Relaxed surfaces of CdIn2S4 (Fd-3m)

Miller indices refer to the conventional cell with roughly a = 10.8 Å. A slab's termination, or an adsorbate's site, needn't be the most stable one. Unless it was free, the lattice is the bulk crystal's, which may come from another functional.

A (310) slab (12 Cd, 24 In and 48 S atoms), relaxed in r2SCAN+rVV10 with the first 34 atoms held:
84
Lattice="10.8731 0 0 0 17.1919 0 0 0 24.8235" pbc="T T F"
S 2.82 0.128 10.628
S 2.617 8.724 10.628
In 5.437 0 10.693
In 0 8.596 10.693
S 8.256 8.468 10.757
S 8.053 17.063 10.757
S 5.335 2.515 11.424
S 0.102 11.111 11.424
In 2.718 2.579 11.552
Cd 4.077 6.877 11.552
In 2.718 11.175 11.552
Cd 1.359 15.473 11.552
S 0.102 2.643 11.681
S 5.335 11.239 11.681
S 8.256 5.286 12.348
S 8.053 13.882 12.348
In 0 5.158 12.412
In 5.437 13.754 12.412
S 2.617 5.029 12.476
S 2.82 13.625 12.476
S 10.772 7.672 13.143
S 5.538 16.268 13.143
Cd 6.796 3.438 13.271
In 8.155 7.736 13.271
Cd 9.514 12.034 13.271
In 8.155 16.332 13.271
S 5.538 7.801 13.4
S 10.772 16.396 13.4
In 0 1.719 14.131
S 2.617 1.848 14.067
In 5.437 10.315 14.131
S 2.82 10.444 14.067
S 8.256 1.591 14.195
S 8.053 10.187 14.195
S 3.16 7.415 6.987
S 7.86 7.087 7.279
S 0.285 0.945 7.664
In 5.564 7.5 7.735
S 5.246 10.065 7.949
S 5.068 0.922 8.126
S 0.123 9.685 8.191
In 2.551 1.148 8.319
In 2.665 9.62 8.254
Cd 2.055 5.87 8.576
S 8.031 3.541 8.726
S 8.199 12.341 8.658
Cd 5.036 12.498 8.837
S 2.976 3.589 9.038
S 2.575 12.07 9.031
In 5.592 3.272 9.057
In 10.715 12.064 9.115
In 8.161 5.975 9.527
S 10.795 14.571 9.53
Cd 9.695 1.707 9.552
S 5.51 5.932 9.734
S 10.821 6.113 9.904
Cd 7.075 10.421 9.862
S 5.684 14.647 9.861
In 8.323 14.563 9.951
In 2.886 4.348 14.872
S 5.385 12.798 14.919
S 0.247 4.264 14.962
Cd 1.639 8.49 14.962
S 0.073 12.979 15.09
Cd 4.258 0.012 15.271
S 5.359 4.34 15.294
In 2.724 12.937 15.296
In 5.278 6.847 15.708
S 8.011 6.841 15.793
S 8.412 15.322 15.785
In 0.155 15.639 15.766
Cd 10.472 6.413 15.987
S 2.594 15.37 16.098
S 2.762 6.57 16.166
Cd 7.492 13.041 16.248
In 7.987 0.571 16.504
S 5.56 9.226 16.633
In 8.102 9.291 16.57
S 10.504 0.797 16.697
S 10.683 8.846 16.875
In 0.128 11.411 17.088
S 5.721 0.774 17.159
S 2.423 11.824 17.544
S 8.597 11.496 17.837

A (111) slab (8 Cd, 16 In and 32 S atoms), relaxed in r2SCAN+rVV10:
56
Lattice="7.6884 0 0 0 13.3168 0 0 0 26.9352" pbc="T T F"
In 5.766 3.265 7.799
S 1.922 8.136 8.497
Cd 1.922 5.812 8.603
S 0.251 11.069 8.626
S 3.593 11.069 8.626
S 3.904 4.359 8.845
S 7.629 4.359 8.845
S 5.766 7.726 8.836
S 5.766 1.143 8.876
S 1.922 1.188 8.998
Cd 5.766 11.873 9.003
In 0.015 8.942 10.054
In 3.829 8.942 10.054
In 1.922 12.191 10.199
In 5.766 5.727 10.396
In 0.098 2.109 10.504
In 3.747 2.109 10.504
S 5.766 3.349 11.625
S 1.922 9.964 11.583
S 5.766 9.892 11.693
S 3.917 6.805 11.795
S 7.615 6.805 11.795
S 0.143 13.309 11.934
S 3.701 13.309 11.934
S 1.922 3.175 12.02
Cd 1.922 5.602 12.781
Cd 5.766 12.136 12.877
In 5.766 7.91 13.338
In 1.922 0.968 13.597
Cd 1.922 10.059 14.059
Cd 5.766 3.276 14.154
S 5.766 5.702 14.915
S 3.988 8.885 15.001
S 7.545 8.885 15.001
S 0.073 2.073 15.14
S 3.771 2.073 15.14
S 1.922 12.303 15.242
S 1.922 5.529 15.31
S 5.766 12.231 15.352
In 3.942 6.769 16.431
In 7.591 6.769 16.431
In 1.922 3.151 16.54
In 5.766 10.004 16.736
In 3.859 13.253 16.881
In 7.674 13.253 16.881
S 5.766 7.69 17.937
Cd 1.922 10.322 17.932
S 1.922 1.152 18.099
S 0.06 4.519 18.091
S 3.785 4.519 18.091
S 1.922 7.735 18.059
Cd 5.766 3.066 18.332
S 4.095 11.126 18.309
S 7.438 11.126 18.309
S 5.766 0.742 18.438
In 1.922 5.613 19.136

A (100) slab (12 Cd, 24 In and 48 S atoms), relaxed in r2SCAN+rVV10 with the first 30 atoms held:
84
Lattice="7.6884 0 0 0 15.3769 0 0 0 30.6897" pbc="T T F"
Cd 3.844 5.766 12.627
Cd 3.844 13.455 12.627
S 1.779 1.922 13.884
S 5.91 1.922 13.884
S 1.779 9.611 13.884
S 5.91 9.611 13.884
In 0 0 13.986
In 0 3.844 13.986
In 0 7.688 13.986
In 0 11.533 13.986
S 1.779 5.766 14.087
S 5.91 5.766 14.087
S 1.779 13.455 14.087
S 5.91 13.455 14.087
Cd 3.844 1.922 15.345
Cd 3.844 9.611 15.345
S 0 3.988 16.602
S 0 7.545 16.602
S 0 11.676 16.602
S 0 15.233 16.602
In 1.922 5.766 16.704
In 5.766 5.766 16.704
In 1.922 13.455 16.704
In 5.766 13.455 16.704
S 3.844 3.988 16.805
S 3.844 7.545 16.805
S 3.844 11.676 16.805
S 3.844 15.233 16.805
Cd 0 1.922 18.063
Cd 0 9.611 18.063
S 2.095 5.844 8.232
S 5.593 5.844 8.232
S 2.095 13.378 8.229
S 5.593 13.378 8.229
Cd 0 1.927 8.33
S 2.316 1.922 8.564
S 5.373 1.922 8.564
S 2.06 9.612 8.61
S 5.629 9.612 8.61
In 3.844 4.208 8.836
In 3.844 7.748 8.754
In 3.844 11.474 8.752
In 3.844 15.014 8.832
Cd 0 5.889 9.684
Cd 0 13.333 9.68
S 0 0.127 11.244
S 0 3.712 11.239
In 1.879 9.611 11.183
In 5.809 9.611 11.183
S 3.844 0.176 11.282
In 1.899 1.921 11.281
In 5.79 1.921 11.281
S 3.844 3.665 11.284
S 3.844 7.848 11.294
S 3.844 11.376 11.294
S 0 7.801 11.363
S 0 11.425 11.365
S 2.015 5.763 19.34
S 5.673 5.763 19.34
In 3.844 0.021 19.423
S 2.09 1.933 19.395
S 5.598 1.933 19.395
S 2.091 9.601 19.392
S 5.598 9.601 19.392
In 3.844 11.514 19.414
S 2.074 13.458 19.432
S 5.614 13.458 19.432
In 3.844 3.92 19.498
In 3.844 7.613 19.485
Cd 0 5.765 20.957
Cd 0 13.454 21.021
In 1.772 2.084 21.899
In 5.917 2.084 21.899
In 1.773 9.447 21.894
In 5.916 9.447 21.894
S 3.844 3.65 22.064
S 3.844 7.879 22.055
S 3.844 0.381 22.169
S 3.844 11.149 22.165
S 0 0.274 22.371
S 0 11.256 22.368
Cd 3.844 13.453 22.389
S 0 3.757 22.507
S 0 7.775 22.503

A (311) slab (24 Cd, 48 In and 96 S atoms), relaxed in r2SCAN+rVV10 with the first 54 atoms held:
168
Lattice="13.3168 0 0 4.4389 14.7223 0 0 0 34.0502" pbc="T T F"
S 8.961 1.463 14.475
S 9.988 4.869 14.475
S 3.495 4.969 14.536
S 11.18 8.824 14.475
S 12.207 12.23 14.475
S 5.714 12.33 14.536
S 2.302 1.313 14.719
S 4.522 8.675 14.719
Cd 14.427 5.688 14.976
Cd 16.646 13.049 14.976
In 4.439 2.677 15.386
In 11.097 2.677 15.386
In 5.549 6.357 15.386
In 6.658 10.038 15.386
In 13.317 10.038 15.386
In 7.768 13.718 15.386
Cd 9.988 7.027 15.796
Cd 12.207 14.388 15.796
S 6.576 4.04 16.052
S 8.795 11.401 16.052
S 5.383 0.385 16.236
S 7.602 7.746 16.236
S 12.207 0.485 16.297
S 13.234 3.89 16.297
S 14.427 7.846 16.297
S 15.453 11.251 16.297
In 1.11 1.673 17.025
In 3.329 9.034 17.025
S 3.329 2.861 17.753
S 10.153 2.961 17.814
S 4.522 6.817 17.753
S 5.549 10.223 17.753
S 12.373 10.323 17.814
S 6.741 14.178 17.753
S 11.18 6.667 17.998
S 13.4 14.028 17.998
Cd 7.768 3.681 18.254
Cd 9.988 11.042 18.254
In 4.439 0.669 18.664
In 11.097 0.669 18.664
In 12.207 4.35 18.664
In 6.658 8.03 18.664
In 13.317 8.03 18.664
In 14.427 11.711 18.664
Cd 3.329 5.019 19.074
Cd 5.549 12.38 19.074
S 13.234 2.033 19.331
S 15.453 9.394 19.331
S 14.261 5.738 19.514
S 16.48 13.099 19.514
S 6.576 1.883 19.576
S 7.768 5.838 19.576
S 8.795 9.244 19.576
S 9.988 13.199 19.576
S 7.793 1.812 7.467
S 11.079 12.561 7.481
S 1.564 1.557 7.823
S 9.199 5.379 7.784
S 10.244 8.834 7.792
S 3.727 8.902 7.825
S 2.333 5.229 8.145
In 8.263 7.548 8.148
S 4.583 12.765 8.097
In 11.541 14.584 8.609
In 11.136 6.676 8.923
Cd 12.816 2.05 9.05
In 3.325 2.963 9.02
In 4.199 6.685 9
In 5.322 10.54 8.989
In 6.638 14.095 9.009
Cd 7.888 3.532 9.146
Cd 15.007 9.625 9.055
Cd 10.138 11.105 9.152
S 4.473 0.644 9.392
S 10.957 0.62 9.647
S 5.426 4.457 9.628
S 6.455 8.099 9.597
S 7.587 11.693 9.615
S 14.377 11.879 9.641
S 12.248 4.46 9.702
S 13.31 7.858 9.703
In 16.498 13.149 10.291
In 14.443 5.616 10.428
S 12.241 14.383 11.146
S 2.306 3.442 11.306
S 3.276 6.889 11.33
S 10.162 6.973 11.274
S 4.423 10.898 11.3
S 5.486 14.237 11.268
S 8.953 3.359 11.446
S 11.164 10.653 11.438
Cd 5.423 0.364 11.731
Cd 7.789 7.698 11.81
In 9.95 1.001 11.98
In 13.294 12.083 11.969
In 4.482 4.681 12.111
In 11.116 4.654 12.119
In 12.24 8.367 12.118
In 6.644 12.04 12.093
Cd 1.068 1.645 12.59
Cd 3.29 9.077 12.601
S 15.396 13.437 12.742
S 13.238 6.035 12.758
S 14.238 9.781 12.949
S 12.02 2.381 12.956
S 5.549 2.51 13.027
S 6.589 5.889 13.034
S 7.771 9.869 13.024
S 8.763 13.24 13.016
In 7.791 3.652 13.767
In 10.017 11.056 13.756
In 9.965 7.055 20.283
In 12.178 14.373 20.294
S 9.985 0.838 21.027
S 11.167 4.819 21.017
S 12.207 8.197 21.024
S 13.432 12.19 21.034
S 3.518 0.926 21.101
S 5.736 8.327 21.094
S 4.518 4.673 21.292
S 6.799 11.992 21.308
Cd 1.148 1.63 21.449
Cd 3.371 9.062 21.46
In 5.515 2.34 21.932
In 13.274 6.026 21.939
In 6.64 6.053 21.931
In 15.551 13.389 21.958
In 7.805 9.706 22.07
In 8.901 13.347 22.081
Cd 9.967 3.009 22.24
Cd 12.332 10.344 22.319
S 6.591 0.054 22.612
S 8.803 7.348 22.605
S 1.163 3.818 22.721
S 15.45 7.265 22.744
S 7.593 3.734 22.776
S 3.392 11.192 22.782
S 4.455 14.532 22.75
S 9.954 11.047 22.904
In 3.313 5.091 23.622
In 5.696 12.281 23.759
S 4.446 2.85 24.347
S 5.508 6.247 24.348
S 12.329 6.25 24.422
S 6.799 10.087 24.403
S 7.818 13.551 24.409
S 14.608 13.736 24.436
S 11.301 2.608 24.453
S 13.282 10.063 24.658
Cd 9.868 7.175 24.904
Cd 12.057 14.325 24.898
Cd 2.749 1.082 24.995
In 14.43 7.744 25.03
Cd 4.94 8.657 25
In 15.557 11.334 25.041
In 12.433 0.168 25.061
In 6.62 4.031 25.128
In 13.556 4.022 25.05
In 10.654 10.845 25.441
In 9.493 3.159 25.902
S 2.106 5.478 25.905
S 4.295 12.664 25.954
S 0.712 1.806 26.225
S 2.875 9.15 26.227
S 7.512 1.873 26.258
S 8.556 5.328 26.266
S 9.963 8.895 26.583
S 11.116 12.869 26.569
